Relaxed structures from a DFT study of Ir(MeCp)(cod) adsorbed on Ir(111) precovered with 5.6 NH per nm²

They can include metastable forms and reference structures, such as a clean host or a free molecule. Learned potentials proposed many of the starting structures, and made any amorphous part.

A slab (H9Ir150N9), relaxed in rev-vdW-DF2 with the first 100 atoms held:
168
Lattice="13.643 0 0 -6.8215 11.8152 0 0 0 27.5" pbc="T T F"
Ir 1.364 0.788 6
Ir 4.093 0.788 6
Ir 6.821 0.788 6
Ir 9.55 0.788 6
Ir 12.279 0.788 6
Ir 0 3.151 6
Ir 2.729 3.151 6
Ir 5.457 3.151 6
Ir 8.186 3.151 6
Ir 10.914 3.151 6
Ir -1.364 5.514 6
Ir 1.364 5.514 6
Ir 4.093 5.514 6
Ir 6.822 5.514 6
Ir 9.55 5.514 6
Ir -2.729 7.877 6
Ir 0 7.877 6
Ir 2.729 7.877 6
Ir 5.457 7.877 6
Ir 8.186 7.877 6
Ir -4.093 10.24 6
Ir -1.364 10.24 6
Ir 1.364 10.24 6
Ir 4.093 10.24 6
Ir 6.822 10.24 6
Ir 0 0 8.228
Ir 2.729 0 8.228
Ir 5.457 0 8.228
Ir 8.186 0 8.228
Ir 10.914 0 8.228
Ir -1.364 2.363 8.228
Ir 1.364 2.363 8.228
Ir 4.093 2.363 8.228
Ir 6.822 2.363 8.228
Ir 9.55 2.363 8.228
Ir -2.729 4.726 8.228
Ir 0 4.726 8.228
Ir 2.729 4.726 8.228
Ir 5.457 4.726 8.228
Ir 8.186 4.726 8.228
Ir -4.093 7.089 8.228
Ir -1.364 7.089 8.228
Ir 1.364 7.089 8.228
Ir 4.093 7.089 8.228
Ir 6.821 7.089 8.228
Ir -5.457 9.452 8.228
Ir -2.729 9.452 8.228
Ir 0 9.452 8.228
Ir 2.729 9.452 8.228
Ir 5.457 9.452 8.228
Ir 0 1.575 10.456
Ir 2.729 1.575 10.456
Ir 5.457 1.575 10.456
Ir 8.186 1.575 10.456
Ir 10.914 1.575 10.456
Ir -1.364 3.938 10.456
Ir 1.364 3.938 10.456
Ir 4.093 3.938 10.456
Ir 6.822 3.938 10.456
Ir 9.55 3.938 10.456
Ir -2.729 6.301 10.456
Ir 0 6.301 10.456
Ir 2.729 6.301 10.456
Ir 5.457 6.301 10.456
Ir 8.186 6.301 10.456
Ir -4.093 8.665 10.456
Ir -1.364 8.665 10.456
Ir 1.364 8.665 10.456
Ir 4.093 8.665 10.456
Ir 6.821 8.665 10.456
Ir -5.457 11.027 10.456
Ir -2.729 11.027 10.456
Ir 0 11.027 10.456
Ir 2.729 11.027 10.456
Ir 5.457 11.027 10.456
Ir 1.364 0.788 12.684
Ir 4.093 0.788 12.684
Ir 6.821 0.788 12.684
Ir 9.55 0.788 12.684
Ir 12.279 0.788 12.684
Ir 0 3.151 12.684
Ir 2.729 3.151 12.684
Ir 5.457 3.151 12.684
Ir 8.186 3.151 12.684
Ir 10.914 3.151 12.684
Ir -1.364 5.514 12.684
Ir 1.364 5.514 12.684
Ir 4.093 5.514 12.684
Ir 6.822 5.514 12.684
Ir 9.55 5.514 12.684
Ir -2.729 7.877 12.684
Ir 0 7.877 12.684
Ir 2.729 7.877 12.684
Ir 5.457 7.877 12.684
Ir 8.186 7.877 12.684
Ir -4.093 10.24 12.684
Ir -1.364 10.24 12.684
Ir 1.364 10.24 12.684
Ir 4.093 10.24 12.684
Ir 6.822 10.24 12.684
Ir 9.548 2.368 14.85
Ir 5.455 4.727 14.845
Ir -0.002 0.003 14.866
Ir 8.185 0.005 14.906
Ir 10.939 0 14.934
Ir -1.364 2.368 14.934
Ir 1.366 2.359 14.919
Ir 4.091 2.366 14.898
Ir 6.819 2.366 14.92
Ir -2.731 4.73 14.917
Ir -0.002 4.72 14.877
Ir 2.727 4.721 14.899
Ir 8.183 4.728 14.932
Ir -4.091 7.09 14.87
Ir -1.359 7.091 14.943
Ir 1.353 7.09 14.912
Ir 4.092 7.084 14.919
Ir 6.818 7.084 14.924
Ir -2.726 9.449 14.929
Ir 2.726 9.449 14.907
Ir -5.459 9.456 14.924
Ir -0.004 9.452 14.855
Ir 5.46 9.451 14.859
Ir -4.098 11.814 14.891
Ir -1.363 11.81 14.891
Ir 0.005 1.635 17.125
Ir 10.905 1.589 17.135
Ir -1.366 3.92 17.145
Ir 4.104 3.945 17.137
Ir 6.813 3.942 17.137
Ir 9.511 3.917 17.123
Ir 2.72 6.336 17.126
Ir 5.452 6.292 17.127
Ir 8.194 6.318 17.115
Ir 4.049 8.639 17.134
Ir 6.807 8.649 17.127
Ir -4.093 8.721 17.138
Ir -1.344 8.715 17.12
Ir 2.728 11.03 17.053
Ir 5.486 1.543 17.154
Ir 2.74 1.625 17.156
Ir 8.131 1.553 17.156
Ir 1.419 3.888 17.173
Ir -2.751 6.318 17.216
Ir 1.383 8.682 17.164
Ir -5.445 11.016 17.157
Ir -2.775 11.028 17.159
Ir 0.029 11.057 17.168
Ir 0.004 6.315 17.281
Ir 5.388 11.072 17.286
N 0.071 0.08 18.395
N 4.087 0.798 18.413
N 9.518 2.342 18.395
N 5.456 4.723 18.409
N -1.409 5.453 18.447
N 1.458 5.471 18.425
N 9.482 7.163 18.423
N 5.424 9.366 18.401
N 0.012 9.479 18.41
H 0.096 0.104 19.419
H 4.092 0.793 19.436
H 9.509 2.337 19.419
H 5.468 4.723 19.433
H 1.489 5.47 19.449
H 9.464 7.173 19.447
H 5.42 9.322 19.425
H 0.022 9.486 19.434
H -1.421 5.454 19.472

A slab (H9Ir150N9), relaxed in rev-vdW-DF2 with the first 100 atoms held:
168
Lattice="13.643 0 0 -6.8215 11.8152 0 0 0 27.5" pbc="T T F"
Ir 1.364 0.788 6
Ir 4.093 0.788 6
Ir 6.821 0.788 6
Ir 9.55 0.788 6
Ir 12.279 0.788 6
Ir 0 3.151 6
Ir 2.729 3.151 6
Ir 5.457 3.151 6
Ir 8.186 3.151 6
Ir 10.914 3.151 6
Ir -1.364 5.514 6
Ir 1.364 5.514 6
Ir 4.093 5.514 6
Ir 6.822 5.514 6
Ir 9.55 5.514 6
Ir -2.729 7.877 6
Ir 0 7.877 6
Ir 2.729 7.877 6
Ir 5.457 7.877 6
Ir 8.186 7.877 6
Ir -4.093 10.24 6
Ir -1.364 10.24 6
Ir 1.364 10.24 6
Ir 4.093 10.24 6
Ir 6.822 10.24 6
Ir 0 0 8.228
Ir 2.729 0 8.228
Ir 5.457 0 8.228
Ir 8.186 0 8.228
Ir 10.914 0 8.228
Ir -1.364 2.363 8.228
Ir 1.364 2.363 8.228
Ir 4.093 2.363 8.228
Ir 6.822 2.363 8.228
Ir 9.55 2.363 8.228
Ir -2.729 4.726 8.228
Ir 0 4.726 8.228
Ir 2.729 4.726 8.228
Ir 5.457 4.726 8.228
Ir 8.186 4.726 8.228
Ir -4.093 7.089 8.228
Ir -1.364 7.089 8.228
Ir 1.364 7.089 8.228
Ir 4.093 7.089 8.228
Ir 6.821 7.089 8.228
Ir -5.457 9.452 8.228
Ir -2.729 9.452 8.228
Ir 0 9.452 8.228
Ir 2.729 9.452 8.228
Ir 5.457 9.452 8.228
Ir 0 1.575 10.456
Ir 2.729 1.575 10.456
Ir 5.457 1.575 10.456
Ir 8.186 1.575 10.456
Ir 10.914 1.575 10.456
Ir -1.364 3.938 10.456
Ir 1.364 3.938 10.456
Ir 4.093 3.938 10.456
Ir 6.822 3.938 10.456
Ir 9.55 3.938 10.456
Ir -2.729 6.301 10.456
Ir 0 6.301 10.456
Ir 2.729 6.301 10.456
Ir 5.457 6.301 10.456
Ir 8.186 6.301 10.456
Ir -4.093 8.665 10.456
Ir -1.364 8.665 10.456
Ir 1.364 8.665 10.456
Ir 4.093 8.665 10.456
Ir 6.821 8.665 10.456
Ir -5.457 11.027 10.456
Ir -2.729 11.027 10.456
Ir 0 11.027 10.456
Ir 2.729 11.027 10.456
Ir 5.457 11.027 10.456
Ir 1.364 0.788 12.684
Ir 4.093 0.788 12.684
Ir 6.821 0.788 12.684
Ir 9.55 0.788 12.684
Ir 12.279 0.788 12.684
Ir 0 3.151 12.684
Ir 2.729 3.151 12.684
Ir 5.457 3.151 12.684
Ir 8.186 3.151 12.684
Ir 10.914 3.151 12.684
Ir -1.364 5.514 12.684
Ir 1.364 5.514 12.684
Ir 4.093 5.514 12.684
Ir 6.822 5.514 12.684
Ir 9.55 5.514 12.684
Ir -2.729 7.877 12.684
Ir 0 7.877 12.684
Ir 2.729 7.877 12.684
Ir 5.457 7.877 12.684
Ir 8.186 7.877 12.684
Ir -4.093 10.24 12.684
Ir -1.364 10.24 12.684
Ir 1.364 10.24 12.684
Ir 4.093 10.24 12.684
Ir 6.822 10.24 12.684
Ir 13.639 0 14.848
Ir 8.187 0.008 14.894
Ir -1.361 2.355 14.932
Ir 1.365 2.36 14.93
Ir 4.091 2.371 14.891
Ir 6.814 2.361 14.921
Ir 9.549 2.367 14.871
Ir -0.002 4.727 14.857
Ir 2.725 4.735 14.924
Ir 5.454 4.725 14.852
Ir 8.184 4.718 14.924
Ir 10.916 4.717 14.912
Ir -4.092 7.096 14.888
Ir -1.368 7.084 14.924
Ir 1.355 7.095 14.918
Ir 4.102 7.088 14.895
Ir 6.828 7.074 14.9
Ir -0.002 9.438 14.926
Ir -5.454 9.455 14.91
Ir -2.725 9.458 14.878
Ir 2.733 9.455 14.883
Ir 5.458 9.454 14.917
Ir -4.088 11.814 14.922
Ir -1.36 11.807 14.917
Ir 4.091 11.812 14.929
Ir -0.001 1.559 17.131
Ir 8.15 1.603 17.131
Ir 10.895 1.575 17.118
Ir -1.317 3.912 17.128
Ir 6.771 3.91 17.125
Ir -2.732 6.293 17.139
Ir -0.036 6.311 17.146
Ir 2.731 6.311 17.117
Ir 5.499 6.309 17.145
Ir -1.377 8.624 17.135
Ir 6.824 8.614 17.064
Ir -4.133 8.698 17.143
Ir -5.503 11.002 17.131
Ir 0.043 11.035 17.121
Ir 5.499 1.539 17.157
Ir 2.741 1.607 17.153
Ir 1.418 3.91 17.157
Ir 9.551 3.938 17.233
Ir 4.06 3.975 17.158
Ir 8.19 6.338 17.154
Ir 4.16 8.654 17.169
Ir -2.737 11.02 17.22
Ir 2.757 11.027 17.157
Ir 5.402 10.999 17.158
Ir 1.32 8.634 17.305
N 4.097 0.842 18.433
N 9.537 2.286 18.43
N 0.039 4.723 18.389
N 5.452 4.737 18.405
N 9.542 5.577 18.436
N 2.812 7.827 18.429
N -2.728 9.373 18.425
N 1.372 10.32 18.443
N 6.789 11.797 18.393
H 0.051 4.708 19.413
H 5.455 4.746 19.429
H -2.737 9.356 19.45
H 6.783 11.798 19.417
H 4.1 0.846 19.457
H 9.537 2.257 19.454
H 9.537 5.59 19.46
H 2.837 7.808 19.452
H 1.361 10.345 19.467

A slab (H9Ir150N9), relaxed in rev-vdW-DF2 with the first 100 atoms held:
168
Lattice="13.643 0 0 -6.8215 11.8152 0 0 0 27.5" pbc="T T F"
Ir 1.364 0.788 6
Ir 4.093 0.788 6
Ir 6.821 0.788 6
Ir 9.55 0.788 6
Ir 12.279 0.788 6
Ir 0 3.151 6
Ir 2.729 3.151 6
Ir 5.457 3.151 6
Ir 8.186 3.151 6
Ir 10.914 3.151 6
Ir -1.364 5.514 6
Ir 1.364 5.514 6
Ir 4.093 5.514 6
Ir 6.822 5.514 6
Ir 9.55 5.514 6
Ir -2.729 7.877 6
Ir 0 7.877 6
Ir 2.729 7.877 6
Ir 5.457 7.877 6
Ir 8.186 7.877 6
Ir -4.093 10.24 6
Ir -1.364 10.24 6
Ir 1.364 10.24 6
Ir 4.093 10.24 6
Ir 6.822 10.24 6
Ir 0 0 8.228
Ir 2.729 0 8.228
Ir 5.457 0 8.228
Ir 8.186 0 8.228
Ir 10.914 0 8.228
Ir -1.364 2.363 8.228
Ir 1.364 2.363 8.228
Ir 4.093 2.363 8.228
Ir 6.822 2.363 8.228
Ir 9.55 2.363 8.228
Ir -2.729 4.726 8.228
Ir 0 4.726 8.228
Ir 2.729 4.726 8.228
Ir 5.457 4.726 8.228
Ir 8.186 4.726 8.228
Ir -4.093 7.089 8.228
Ir -1.364 7.089 8.228
Ir 1.364 7.089 8.228
Ir 4.093 7.089 8.228
Ir 6.821 7.089 8.228
Ir -5.457 9.452 8.228
Ir -2.729 9.452 8.228
Ir 0 9.452 8.228
Ir 2.729 9.452 8.228
Ir 5.457 9.452 8.228
Ir 0 1.575 10.456
Ir 2.729 1.575 10.456
Ir 5.457 1.575 10.456
Ir 8.186 1.575 10.456
Ir 10.914 1.575 10.456
Ir -1.364 3.938 10.456
Ir 1.364 3.938 10.456
Ir 4.093 3.938 10.456
Ir 6.822 3.938 10.456
Ir 9.55 3.938 10.456
Ir -2.729 6.301 10.456
Ir 0 6.301 10.456
Ir 2.729 6.301 10.456
Ir 5.457 6.301 10.456
Ir 8.186 6.301 10.456
Ir -4.093 8.665 10.456
Ir -1.364 8.665 10.456
Ir 1.364 8.665 10.456
Ir 4.093 8.665 10.456
Ir 6.821 8.665 10.456
Ir -5.457 11.027 10.456
Ir -2.729 11.027 10.456
Ir 0 11.027 10.456
Ir 2.729 11.027 10.456
Ir 5.457 11.027 10.456
Ir 1.364 0.788 12.684
Ir 4.093 0.788 12.684
Ir 6.821 0.788 12.684
Ir 9.55 0.788 12.684
Ir 12.279 0.788 12.684
Ir 0 3.151 12.684
Ir 2.729 3.151 12.684
Ir 5.457 3.151 12.684
Ir 8.186 3.151 12.684
Ir 10.914 3.151 12.684
Ir -1.364 5.514 12.684
Ir 1.364 5.514 12.684
Ir 4.093 5.514 12.684
Ir 6.822 5.514 12.684
Ir 9.55 5.514 12.684
Ir -2.729 7.877 12.684
Ir 0 7.877 12.684
Ir 2.729 7.877 12.684
Ir 5.457 7.877 12.684
Ir 8.186 7.877 12.684
Ir -4.093 10.24 12.684
Ir -1.364 10.24 12.684
Ir 1.364 10.24 12.684
Ir 4.093 10.24 12.684
Ir 6.822 10.24 12.684
Ir 13.64 0 14.847
Ir 8.188 0.006 14.899
Ir 10.909 0.001 14.923
Ir -1.359 2.355 14.934
Ir 1.366 2.355 14.927
Ir 4.092 2.37 14.89
Ir 6.819 2.361 14.925
Ir 9.548 2.369 14.874
Ir -0.001 4.726 14.856
Ir 2.728 4.723 14.91
Ir 5.456 4.735 14.874
Ir 8.181 4.715 14.924
Ir 10.916 4.717 14.914
Ir -4.092 7.099 14.889
Ir -1.37 7.082 14.925
Ir 1.357 7.091 14.902
Ir 4.103 7.088 14.896
Ir 6.824 7.081 14.92
Ir -0.007 9.445 14.903
Ir 2.731 9.448 14.906
Ir -2.729 9.46 14.88
Ir 5.463 9.461 14.899
Ir 8.182 9.454 14.925
Ir -4.091 11.81 14.929
Ir -1.361 11.808 14.909
Ir 5.505 1.526 17.147
Ir 0.012 1.57 17.131
Ir 8.156 1.595 17.144
Ir 10.895 1.574 17.119
Ir -1.307 3.927 17.122
Ir 6.769 3.919 17.109
Ir -2.719 6.29 17.142
Ir 2.696 6.321 17.054
Ir 8.236 6.307 17.133
Ir -1.366 8.626 17.142
Ir -4.125 8.698 17.136
Ir 4.121 8.652 17.138
Ir -5.506 11.007 17.13
Ir 0.057 11.026 17.148
Ir 2.745 1.612 17.16
Ir 1.428 3.909 17.164
Ir 9.559 3.933 17.238
Ir 4.063 3.971 17.159
Ir 0.004 6.349 17.152
Ir 5.463 6.287 17.248
Ir 1.374 8.622 17.161
Ir 6.862 8.632 17.154
Ir -2.719 11.02 17.222
Ir 2.775 10.978 17.152
Ir 5.419 11.053 17.153
N 13.628 0.004 18.408
N 4.103 0.842 18.434
N 9.546 2.282 18.434
N 5.454 4.645 18.45
N 0.05 4.744 18.379
N 5.47 7.928 18.443
N -2.724 9.373 18.423
N 1.394 10.208 18.416
N 9.568 5.565 18.452
H 13.626 0.015 19.432
H 0.063 4.746 19.403
H -2.729 9.352 19.448
H 1.388 10.198 19.439
H 4.112 0.846 19.458
H 9.554 2.256 19.458
H 5.453 4.619 19.474
H 9.561 5.572 19.476
H 5.455 7.949 19.467

A slab (H9Ir150N9), relaxed in rev-vdW-DF2 with the first 100 atoms held:
168
Lattice="13.643 0 0 -6.8215 11.8152 0 0 0 27.5" pbc="T T F"
Ir 1.364 0.788 6
Ir 4.093 0.788 6
Ir 6.821 0.788 6
Ir 9.55 0.788 6
Ir 12.279 0.788 6
Ir 0 3.151 6
Ir 2.729 3.151 6
Ir 5.457 3.151 6
Ir 8.186 3.151 6
Ir 10.914 3.151 6
Ir -1.364 5.514 6
Ir 1.364 5.514 6
Ir 4.093 5.514 6
Ir 6.822 5.514 6
Ir 9.55 5.514 6
Ir -2.729 7.877 6
Ir 0 7.877 6
Ir 2.729 7.877 6
Ir 5.457 7.877 6
Ir 8.186 7.877 6
Ir -4.093 10.24 6
Ir -1.364 10.24 6
Ir 1.364 10.24 6
Ir 4.093 10.24 6
Ir 6.822 10.24 6
Ir 0 0 8.228
Ir 2.729 0 8.228
Ir 5.457 0 8.228
Ir 8.186 0 8.228
Ir 10.914 0 8.228
Ir -1.364 2.363 8.228
Ir 1.364 2.363 8.228
Ir 4.093 2.363 8.228
Ir 6.822 2.363 8.228
Ir 9.55 2.363 8.228
Ir -2.729 4.726 8.228
Ir 0 4.726 8.228
Ir 2.729 4.726 8.228
Ir 5.457 4.726 8.228
Ir 8.186 4.726 8.228
Ir -4.093 7.089 8.228
Ir -1.364 7.089 8.228
Ir 1.364 7.089 8.228
Ir 4.093 7.089 8.228
Ir 6.821 7.089 8.228
Ir -5.457 9.452 8.228
Ir -2.729 9.452 8.228
Ir 0 9.452 8.228
Ir 2.729 9.452 8.228
Ir 5.457 9.452 8.228
Ir 0 1.575 10.456
Ir 2.729 1.575 10.456
Ir 5.457 1.575 10.456
Ir 8.186 1.575 10.456
Ir 10.914 1.575 10.456
Ir -1.364 3.938 10.456
Ir 1.364 3.938 10.456
Ir 4.093 3.938 10.456
Ir 6.822 3.938 10.456
Ir 9.55 3.938 10.456
Ir -2.729 6.301 10.456
Ir 0 6.301 10.456
Ir 2.729 6.301 10.456
Ir 5.457 6.301 10.456
Ir 8.186 6.301 10.456
Ir -4.093 8.665 10.456
Ir -1.364 8.665 10.456
Ir 1.364 8.665 10.456
Ir 4.093 8.665 10.456
Ir 6.821 8.665 10.456
Ir -5.457 11.027 10.456
Ir -2.729 11.027 10.456
Ir 0 11.027 10.456
Ir 2.729 11.027 10.456
Ir 5.457 11.027 10.456
Ir 1.364 0.788 12.684
Ir 4.093 0.788 12.684
Ir 6.821 0.788 12.684
Ir 9.55 0.788 12.684
Ir 12.279 0.788 12.684
Ir 0 3.151 12.684
Ir 2.729 3.151 12.684
Ir 5.457 3.151 12.684
Ir 8.186 3.151 12.684
Ir 10.914 3.151 12.684
Ir -1.364 5.514 12.684
Ir 1.364 5.514 12.684
Ir 4.093 5.514 12.684
Ir 6.822 5.514 12.684
Ir 9.55 5.514 12.684
Ir -2.729 7.877 12.684
Ir 0 7.877 12.684
Ir 2.729 7.877 12.684
Ir 5.457 7.877 12.684
Ir 8.186 7.877 12.684
Ir -4.093 10.24 12.684
Ir -1.364 10.24 12.684
Ir 1.364 10.24 12.684
Ir 4.093 10.24 12.684
Ir 6.822 10.24 12.684
Ir -0.007 4.728 14.846
Ir 0.003 0.003 14.854
Ir 2.729 -0.001 14.887
Ir 5.464 0.007 14.92
Ir 8.184 -0.001 14.908
Ir -1.357 2.364 14.929
Ir 1.368 2.368 14.928
Ir 4.085 2.369 14.878
Ir 6.818 2.354 14.918
Ir 9.551 2.361 14.852
Ir 2.719 4.731 14.927
Ir 5.455 4.724 14.874
Ir 8.189 4.718 14.929
Ir 10.908 4.725 14.929
Ir -4.092 7.091 14.851
Ir -1.371 7.099 14.928
Ir 1.36 7.086 14.916
Ir 4.087 7.089 14.89
Ir 6.833 7.091 14.907
Ir 2.732 9.442 14.913
Ir 5.455 9.448 14.885
Ir -5.458 9.454 14.924
Ir -2.723 9.455 14.928
Ir 0.003 9.455 14.876
Ir 4.125 11.807 14.945
Ir 0.009 1.573 17.108
Ir 2.716 1.604 17.149
Ir 10.917 1.588 17.149
Ir -1.364 3.939 17.135
Ir 9.544 3.933 17.128
Ir 6.819 3.961 17.131
Ir -2.737 6.305 17.138
Ir -0.037 6.277 17.125
Ir 2.762 6.277 17.144
Ir 5.497 6.288 17.057
Ir 6.821 8.639 17.114
Ir -1.354 8.674 17.112
Ir -2.768 11.027 17.131
Ir 0.033 11.042 17.144
Ir 2.728 11.057 17.058
Ir 8.182 1.538 17.156
Ir 1.417 3.92 17.154
Ir 4.061 4.005 17.177
Ir 8.14 6.274 17.155
Ir -4.088 8.717 17.157
Ir 1.348 8.656 17.237
Ir 4.088 8.671 17.234
Ir -5.437 11.009 17.15
Ir 5.508 1.557 17.298
Ir 5.402 11.062 17.311
N 0.089 0.06 18.42
N 4.022 0.751 18.429
N 9.534 2.363 18.405
N 5.454 3.257 18.426
N 0.025 4.703 18.39
N 9.526 7.099 18.371
N -0.07 9.501 18.436
N 2.723 7.806 18.455
N 5.524 9.383 18.451
H 0.111 0.082 19.444
H 9.537 2.373 19.429
H 5.464 3.277 19.45
H 0.027 4.695 19.414
H 9.527 7.091 19.395
H 4.002 0.735 19.453
H 2.726 7.81 19.48
H 5.538 9.36 19.476
H -0.102 9.503 19.461

A slab (C14H28Ir151N9), relaxed in rev-vdW-DF2 with the first 100 atoms held:
202
Lattice="13.643 0 0 -6.8215 11.8152 0 0 0 32.5" pbc="T T F"
Ir 1.364 0.788 6
Ir 4.093 0.788 6
Ir 6.821 0.788 6
Ir 9.55 0.788 6
Ir 12.279 0.788 6
Ir 0 3.151 6
Ir 2.729 3.151 6
Ir 5.457 3.151 6
Ir 8.186 3.151 6
Ir 10.914 3.151 6
Ir -1.364 5.514 6
Ir 1.364 5.514 6
Ir 4.093 5.514 6
Ir 6.822 5.514 6
Ir 9.55 5.514 6
Ir -2.729 7.877 6
Ir 0 7.877 6
Ir 2.729 7.877 6
Ir 5.457 7.877 6
Ir 8.186 7.877 6
Ir -4.093 10.24 6
Ir -1.364 10.24 6
Ir 1.364 10.24 6
Ir 4.093 10.24 6
Ir 6.822 10.24 6
Ir 0 0 8.228
Ir 2.729 0 8.228
Ir 5.457 0 8.228
Ir 8.186 0 8.228
Ir 10.914 0 8.228
Ir -1.364 2.363 8.228
Ir 1.364 2.363 8.228
Ir 4.093 2.363 8.228
Ir 6.822 2.363 8.228
Ir 9.55 2.363 8.228
Ir -2.729 4.726 8.228
Ir 0 4.726 8.228
Ir 2.729 4.726 8.228
Ir 5.457 4.726 8.228
Ir 8.186 4.726 8.228
Ir -4.093 7.089 8.228
Ir -1.364 7.089 8.228
Ir 1.364 7.089 8.228
Ir 4.093 7.089 8.228
Ir 6.821 7.089 8.228
Ir -5.457 9.452 8.228
Ir -2.729 9.452 8.228
Ir 0 9.452 8.228
Ir 2.729 9.452 8.228
Ir 5.457 9.452 8.228
Ir 0 1.575 10.456
Ir 2.729 1.575 10.456
Ir 5.457 1.575 10.456
Ir 8.186 1.575 10.456
Ir 10.914 1.575 10.456
Ir -1.364 3.938 10.456
Ir 1.364 3.938 10.456
Ir 4.093 3.938 10.456
Ir 6.822 3.938 10.456
Ir 9.55 3.938 10.456
Ir -2.729 6.301 10.456
Ir 0 6.301 10.456
Ir 2.729 6.301 10.456
Ir 5.457 6.301 10.456
Ir 8.186 6.301 10.456
Ir -4.093 8.665 10.456
Ir -1.364 8.665 10.456
Ir 1.364 8.665 10.456
Ir 4.093 8.665 10.456
Ir 6.821 8.665 10.456
Ir -5.457 11.027 10.456
Ir -2.729 11.027 10.456
Ir 0 11.027 10.456
Ir 2.729 11.027 10.456
Ir 5.457 11.027 10.456
Ir 1.364 0.788 12.684
Ir 4.093 0.788 12.684
Ir 6.821 0.788 12.684
Ir 9.55 0.788 12.684
Ir 12.279 0.788 12.684
Ir 0 3.151 12.684
Ir 2.729 3.151 12.684
Ir 5.457 3.151 12.684
Ir 8.186 3.151 12.684
Ir 10.914 3.151 12.684
Ir -1.364 5.514 12.684
Ir 1.364 5.514 12.684
Ir 4.093 5.514 12.684
Ir 6.822 5.514 12.684
Ir 9.55 5.514 12.684
Ir -2.729 7.877 12.684
Ir 0 7.877 12.684
Ir 2.729 7.877 12.684
Ir 5.457 7.877 12.684
Ir 8.186 7.877 12.684
Ir -4.093 10.24 12.684
Ir -1.364 10.24 12.684
Ir 1.364 10.24 12.684
Ir 4.093 10.24 12.684
Ir 6.822 10.24 12.684
Ir 6.817 11.814 14.847
Ir 8.187 0.008 14.895
Ir 1.365 2.361 14.93
Ir 4.091 2.372 14.891
Ir 6.814 2.361 14.923
Ir 9.548 2.367 14.872
Ir 12.282 2.354 14.93
Ir -0.002 4.726 14.854
Ir 2.726 4.735 14.925
Ir 5.453 4.725 14.853
Ir 8.183 4.717 14.925
Ir 10.914 4.717 14.91
Ir -4.093 7.096 14.888
Ir -1.37 7.084 14.922
Ir 1.356 7.095 14.916
Ir 4.102 7.088 14.896
Ir 6.828 7.075 14.902
Ir -0.002 9.439 14.925
Ir -5.455 9.455 14.911
Ir -2.726 9.458 14.877
Ir 2.734 9.455 14.883
Ir 5.458 9.455 14.919
Ir -4.089 11.813 14.922
Ir -1.36 11.807 14.919
Ir 4.092 11.812 14.931
Ir -0.002 1.555 17.119
Ir 8.151 1.604 17.132
Ir 10.896 1.576 17.122
Ir -1.323 3.912 17.126
Ir 6.768 3.91 17.127
Ir -2.734 6.292 17.137
Ir -0.036 6.311 17.139
Ir 2.729 6.31 17.121
Ir 5.498 6.309 17.146
Ir -1.377 8.624 17.131
Ir 6.824 8.614 17.066
Ir -4.132 8.697 17.145
Ir -5.502 11.002 17.134
Ir 0.043 11.035 17.123
Ir 5.498 1.538 17.16
Ir 2.74 1.606 17.153
Ir 1.414 3.913 17.158
Ir 9.551 3.938 17.236
Ir 4.057 3.975 17.163
Ir 8.188 6.338 17.157
Ir 4.16 8.655 17.171
Ir -2.738 11.019 17.223
Ir 2.757 11.026 17.159
Ir 5.402 11 17.164
Ir 1.321 8.634 17.299
N 4.095 0.841 18.436
N 9.535 2.286 18.434
N 0.027 4.727 18.379
N 5.45 4.738 18.408
N 9.541 5.578 18.437
N 2.812 7.829 18.43
N -2.724 9.37 18.427
N 1.37 10.317 18.444
N 6.793 11.801 18.394
H 13.616 0.007 19.42
H 0.02 4.701 19.421
H 5.454 4.752 19.432
H 4.098 0.836 19.461
H 9.528 2.259 19.459
H 9.544 5.596 19.462
H 2.828 7.81 19.455
H -2.73 9.345 19.452
H 1.358 10.332 19.468
H -0.952 2.397 19.917
H -1.74 6.508 19.908
H 0.23 7.676 19.899
H 1.725 2.681 19.977
H 1.693 5.896 20.361
C -0.336 2.421 20.817
C 1.082 2.565 20.851
C -1.436 6.773 20.937
C 0.022 7.261 20.9
C 1.003 6.124 21.186
H -2.125 7.582 21.261
H -2.496 4.952 21.587
H 0.186 8.081 21.621
C -1.603 5.551 21.82
Ir 0.118 4.33 21.971
C -0.791 2.341 22.185
C 1.498 2.531 22.227
H 11.82 2.199 22.505
C 1.489 5.85 22.515
H 2.524 2.623 22.578
H 2.511 5.456 22.584
C 0.355 2.358 23.065
C -1.141 5.508 23.189
H -0.857 7.642 23.419
C 1.056 6.629 23.746
H 1.513 7.638 23.755
H -1.712 4.866 23.872
C -0.476 6.709 23.863
C 0.344 2.156 24.547
H 1.457 6.103 24.627
H 0.375 1.083 24.799
H -0.766 6.74 24.924
H -0.566 2.576 24.999
H 1.211 2.638 25.019
